Relaxed crystal structures

PbF2 (P-62c), relaxed in r2SCAN+rVV10:
{"group": "P-62c", "cell": {"a": 6.578, "c": 7.508}, "sites": [["Pb", "2b", 0, 0, 0.25], ["Pb", "4f", "1/3", "2/3", 0.9893], ["F", "6g", 0.2577, 0, 0], ["F", "6h", 0.6192, 0.0575, 0.25]]}

PbF2 (Pnma), no spin, relaxed in r2SCAN+rVV10:
{"group": "Pnma", "cell": {"a": 6.357, "b": 3.862, "c": 7.619}, "sites": [["Pb", "4c", 0.2545, 0.25, 0.1086], ["F", "4c", 0.8595, 0.25, 0.0629], ["F", "4c", 0.469, 0.25, 0.8424]]}

PbF2 (P63/mmc), relaxed in r2SCAN+rVV10:
{"group": "P6_3/mmc", "cell": {"a": 4.196, "c": 5.735}, "sites": [["Pb", "2c", "1/3", "2/3", 0.25], ["F", "2a", 0, 0, 0], ["F", "2d", "1/3", "2/3", 0.75]]}
